Relaxed surfaces of P4Li24Zn7Be (P3m1)

Miller indices refer to the conventional cell with roughly a = 8.5 Å, c = 7.9 Å. A slab's termination, or an adsorbate's site, needn't be the most stable one. Unless it was free, the lattice is the bulk crystal's, which may come from another functional.

A (0001) slab (2 Be, 48 Li, 8 P and 14 Zn atoms), relaxed in RPBE with the first 32 atoms held:
72
Lattice="8.6397 0 0 0 14.9643 0 0 0 22.1368" pbc="T T F"
Li 4.32 2.494 9.492
Li 0 9.976 9.492
Li 0 2.498 9.556
Li 2.156 6.233 9.556
Li 6.483 6.233 9.556
Li 4.32 9.98 9.556
Li 2.163 13.715 9.556
Li 6.476 13.715 9.556
Li 2.169 1.252 10.226
Li 6.471 1.252 10.226
Li 4.32 4.978 10.226
Li 2.151 8.734 10.226
Li 6.488 8.734 10.226
Li 0 12.46 10.226
Li 0 4.988 10.27
Li 4.32 12.47 10.27
Li 0 0 11.332
Li 2.148 3.748 11.277
Li 6.491 3.748 11.277
Li 0 7.469 11.277
Li 4.32 7.482 11.332
Li 2.171 11.23 11.277
Li 6.468 11.23 11.277
Li 4.32 14.951 11.277
Zn 4.32 2.494 12.348
Zn 0 9.976 12.348
Zn 0 2.627 12.437
Zn 2.045 6.169 12.437
Zn 6.595 6.169 12.437
Zn 4.32 10.109 12.437
Zn 2.275 13.651 12.437
Zn 6.365 13.651 12.437
Li 2.242 6.222 7.285
Li 6.398 6.222 7.285
Li 4.32 10.001 7.317
Li 4.32 4.441 7.706
Li 1.802 8.932 7.712
Li 6.838 8.932 7.712
Li 2.141 1.184 7.787
Li 6.499 1.184 7.787
Li 0 4.618 7.797
Li 0 12.548 7.756
Li 4.32 12.775 7.812
P 4.32 7.502 8.321
P 0 7.332 8.51
P 2.168 3.797 8.718
P 6.472 3.797 8.718
P 2.224 11.196 8.702
P 6.415 11.196 8.702
P 0 -0.001 8.889
P 4.32 0.061 8.859
Be 0 4.98 12.682
Be 4.32 12.481 12.706
Zn 4.32 5.02 12.939
Zn 2.157 8.711 12.951
Zn 6.482 8.711 12.951
Zn 2.175 1.303 13.148
Zn 6.465 1.303 13.148
Zn 0 12.425 13.141
Li 0 14.952 13.63
Li 4.32 14.714 13.898
Li 1.991 4.023 13.997
Li 6.648 4.023 13.997
Li 0 7.151 14.025
Li 2.5 11.248 13.981
Li 6.14 11.248 13.981
Li 4.32 7.489 14.114
Li 4.32 2.385 14.926
Li 0 10.077 14.882
Li 0 2.084 15.117
Li 1.797 13.916 15.151
Li 6.843 13.916 15.151

A (0001) slab (2 Be, 48 Li, 8 P and 14 Zn atoms), relaxed in RPBE with the first 37 atoms held:
72
Lattice="8.6397 0 0 0 14.9643 0 0 0 22.1368" pbc="T T F"
Li 1.797 13.916 5.736
Li 6.843 13.916 5.736
Li 0 2.084 5.77
Li 4.32 2.385 5.961
Li 0 10.077 6.004
Li 4.32 7.489 6.773
Li 1.991 4.023 6.89
Li 6.648 4.023 6.89
Li 0 7.151 6.861
Li 2.5 11.248 6.906
Li 6.14 11.248 6.906
Li 4.32 14.714 6.988
Li 0 14.952 7.257
Zn 2.175 1.303 7.739
Zn 6.465 1.303 7.739
Zn 0 12.425 7.746
Zn 4.32 5.02 7.948
Zn 2.157 8.711 7.935
Zn 6.482 8.711 7.935
Be 0 4.98 8.205
Be 4.32 12.481 8.18
Zn 0 2.627 8.449
Zn 2.045 6.169 8.449
Zn 6.595 6.169 8.449
Zn 4.32 10.109 8.449
Zn 2.275 13.651 8.449
Zn 6.365 13.651 8.449
Zn 4.32 2.494 8.539
Zn 0 9.976 8.539
Li 0 0 9.555
Li 2.148 3.748 9.61
Li 6.491 3.748 9.61
Li 0 7.469 9.61
Li 4.32 7.482 9.555
Li 2.171 11.23 9.61
Li 6.468 11.23 9.61
Li 4.32 14.951 9.61
Li 2.035 1.202 10.588
Li 6.605 1.202 10.588
Li 0 4.877 10.683
Li 1.641 9.074 10.717
Li 6.999 9.074 10.717
Li 0 12.39 10.662
Li 4.32 12.33 10.76
Li 4.32 9.702 11.136
Li 4.32 2.415 11.17
Li 4.32 4.963 11.225
Li 2.11 6.413 11.264
Li 6.529 6.413 11.264
Li 2.188 13.719 11.728
Li 6.452 13.719 11.728
Li 0 2.494 11.895
P 0 14.96 12.071
P 4.32 0.165 12.226
P 0 7.508 12.236
P 2.176 3.748 12.267
P 6.464 3.748 12.267
P 2.256 11.197 12.299
P 6.383 11.197 12.299
Li 0 10.115 12.492
P 4.32 7.474 12.561
Li 2.087 1.167 13.131
Li 6.552 1.167 13.131
Li 0 5.014 13.145
Li 2.116 8.594 13.16
Li 6.523 8.594 13.16
Li 0 12.71 13.239
Li 4.32 12.829 13.246
Li 4.32 2.941 13.438
Li 4.32 10.133 13.435
Li 2.855 5.727 13.558
Li 5.784 5.727 13.558

A (0001) slab with N added as an adsorbate (2 Be, 48 Li, 1 N, 8 P and 14 Zn atoms), relaxed in RPBE with the first 43 atoms held:
73
Lattice="8.6397 0 0 0 14.9643 0 0 0 22.1368" pbc="T T F"
Li 2.242 6.222 6.035
Li 6.398 6.222 6.035
Li 4.32 10.001 6.067
Li 2.141 1.184 6.537
Li 6.499 1.184 6.537
Li 4.32 4.441 6.456
Li 0 4.618 6.547
Li 1.802 8.932 6.462
Li 6.838 8.932 6.462
Li 0 12.548 6.506
Li 4.32 12.775 6.562
P 4.32 7.502 7.071
P 0 7.332 7.26
P 2.168 3.797 7.468
P 6.472 3.797 7.468
P 2.224 11.196 7.452
P 6.415 11.196 7.452
P 0 -0.001 7.639
P 4.32 0.061 7.609
Li 4.32 2.494 8.242
Li 0 9.976 8.242
Li 0 2.498 8.306
Li 2.156 6.233 8.306
Li 6.483 6.233 8.306
Li 4.32 9.98 8.306
Li 2.163 13.715 8.306
Li 6.476 13.715 8.306
Li 2.169 1.252 8.976
Li 6.471 1.252 8.976
Li 0 4.988 9.02
Li 4.32 4.978 8.976
Li 2.151 8.734 8.976
Li 6.488 8.734 8.976
Li 0 12.46 8.976
Li 4.32 12.47 9.02
Li 2.148 3.748 10.027
Li 6.491 3.748 10.027
Li 0 7.469 10.027
Li 2.171 11.23 10.027
Li 6.468 11.23 10.027
Li 4.32 14.951 10.027
Li 0 0 10.082
Li 4.32 7.482 10.082
Zn 0 9.885 10.943
Zn 4.32 2.486 11.135
Zn 4.32 9.927 11.082
Zn 2.063 6.231 11.22
Zn 6.577 6.231 11.22
Zn 2.104 13.723 11.194
Zn 6.536 13.723 11.194
Zn 0 2.645 11.282
Be 0 5.007 11.44
Be 4.32 12.528 11.623
Zn 4.32 5.015 11.701
Zn 2.14 8.761 11.766
Zn 6.499 8.761 11.766
Zn 0 12.303 11.825
Zn 2.117 1.281 11.998
Zn 6.523 1.281 11.998
Li 4.32 14.746 12.527
Li 2 4.05 12.777
Li 6.64 4.05 12.777
Li 0 7.18 12.789
Li 0 14.663 12.795
Li 4.32 7.508 12.883
Li 2.916 11.154 12.991
Li 5.724 11.154 12.991
N 4.32 12.714 13.196
Li 0 10.145 13.493
Li 4.32 2.323 13.721
Li 0 2.148 13.852
Li 2.685 13.552 13.91
Li 5.955 13.552 13.91

A (0001) slab with N added as an adsorbate (2 Be, 48 Li, 1 N, 8 P and 14 Zn atoms), relaxed in RPBE with the first 43 atoms held:
73
Lattice="8.6397 0 0 0 14.9643 0 0 0 22.1368" pbc="T T F"
Li 2.242 6.222 6.035
Li 6.398 6.222 6.035
Li 4.32 10.001 6.067
Li 2.141 1.184 6.537
Li 6.499 1.184 6.537
Li 4.32 4.441 6.456
Li 0 4.618 6.547
Li 1.802 8.932 6.462
Li 6.838 8.932 6.462
Li 0 12.548 6.506
Li 4.32 12.775 6.562
P 4.32 7.502 7.071
P 0 7.332 7.26
P 2.168 3.797 7.468
P 6.472 3.797 7.468
P 2.224 11.196 7.452
P 6.415 11.196 7.452
P 0 -0.001 7.639
P 4.32 0.061 7.609
Li 4.32 2.494 8.242
Li 0 9.976 8.242
Li 0 2.498 8.306
Li 2.156 6.233 8.306
Li 6.483 6.233 8.306
Li 4.32 9.98 8.306
Li 2.163 13.715 8.306
Li 6.476 13.715 8.306
Li 2.169 1.252 8.976
Li 6.471 1.252 8.976
Li 0 4.988 9.02
Li 4.32 4.978 8.976
Li 2.151 8.734 8.976
Li 6.488 8.734 8.976
Li 0 12.46 8.976
Li 4.32 12.47 9.02
Li 2.148 3.748 10.027
Li 6.491 3.748 10.027
Li 0 7.469 10.027
Li 2.171 11.23 10.027
Li 6.468 11.23 10.027
Li 4.32 14.951 10.027
Li 0 0 10.082
Li 4.32 7.482 10.082
Zn 0 10.069 11.005
Zn 4.32 2.526 11.118
Zn 2.161 6.25 11.124
Zn 6.479 6.25 11.124
Zn 0 2.512 11.229
Zn 4.32 10.006 11.247
Zn 2.266 13.621 11.346
Zn 6.373 13.621 11.346
Be 0 4.882 11.436
Be 4.32 12.401 11.481
Zn 4.32 5.001 11.696
Zn 2.096 8.688 11.74
Zn 6.543 8.688 11.74
Zn 2.218 1.251 11.946
Zn 6.422 1.251 11.946
Zn 0 12.437 11.95
Li 0 0.073 12.523
Li 4.32 14.672 12.658
Li 1.955 4.092 12.801
Li 6.685 4.092 12.801
Li 2.434 11.207 12.791
Li 6.206 11.207 12.791
N 0 4.281 12.886
Li 4.32 7.495 12.861
Li 0 6.29 13.229
Li 0 9.437 13.457
Li 4.32 2.299 13.714
Li 0 2.611 13.868
Li 1.92 14.129 14.007
Li 6.72 14.129 14.007

A (0001) slab (2 Be, 48 Li, 8 P and 14 Zn atoms), relaxed in RPBE with the first 43 atoms held:
72
Lattice="8.6397 0 0 0 14.9643 0 0 0 22.1368" pbc="T T F"
Li 2.242 6.222 6.035
Li 6.398 6.222 6.035
Li 4.32 10.001 6.067
Li 2.141 1.184 6.537
Li 6.499 1.184 6.537
Li 4.32 4.441 6.456
Li 0 4.618 6.547
Li 1.802 8.932 6.462
Li 6.838 8.932 6.462
Li 0 12.548 6.506
Li 4.32 12.775 6.562
P 4.32 7.502 7.071
P 0 7.332 7.26
P 2.168 3.797 7.468
P 6.472 3.797 7.468
P 2.224 11.196 7.452
P 6.415 11.196 7.452
P 0 -0.001 7.639
P 4.32 0.061 7.609
Li 4.32 2.494 8.242
Li 0 9.976 8.242
Li 0 2.498 8.306
Li 2.156 6.233 8.306
Li 6.483 6.233 8.306
Li 4.32 9.98 8.306
Li 2.163 13.715 8.306
Li 6.476 13.715 8.306
Li 2.169 1.252 8.976
Li 6.471 1.252 8.976
Li 0 4.988 9.02
Li 4.32 4.978 8.976
Li 2.151 8.734 8.976
Li 6.488 8.734 8.976
Li 0 12.46 8.976
Li 4.32 12.47 9.02
Li 2.148 3.748 10.027
Li 6.491 3.748 10.027
Li 0 7.469 10.027
Li 2.171 11.23 10.027
Li 6.468 11.23 10.027
Li 4.32 14.951 10.027
Li 0 0 10.082
Li 4.32 7.482 10.082
Zn 0 9.959 11.033
Zn 4.32 2.515 11.163
Zn 2.065 6.202 11.199
Zn 6.575 6.202 11.199
Zn 4.32 10.039 11.193
Zn 0 2.641 11.336
Zn 2.262 13.632 11.338
Zn 6.377 13.632 11.338
Be 0 4.996 11.435
Be 4.32 12.444 11.469
Zn 4.32 5.03 11.684
Zn 2.138 8.713 11.693
Zn 6.501 8.713 11.693
Zn 2.187 1.283 11.942
Zn 6.452 1.283 11.942
Zn 0 12.377 11.916
Li 0 14.939 12.402
Li 4.32 14.68 12.701
Li 1.993 4.035 12.766
Li 6.646 4.035 12.766
Li 0 7.149 12.779
Li 4.32 7.509 12.844
Li 2.529 11.215 12.759
Li 6.111 11.215 12.759
Li 0 10.046 13.574
Li 4.32 2.364 13.724
Li 0 2.016 13.97
Li 1.745 13.916 14.001
Li 6.895 13.916 14.001
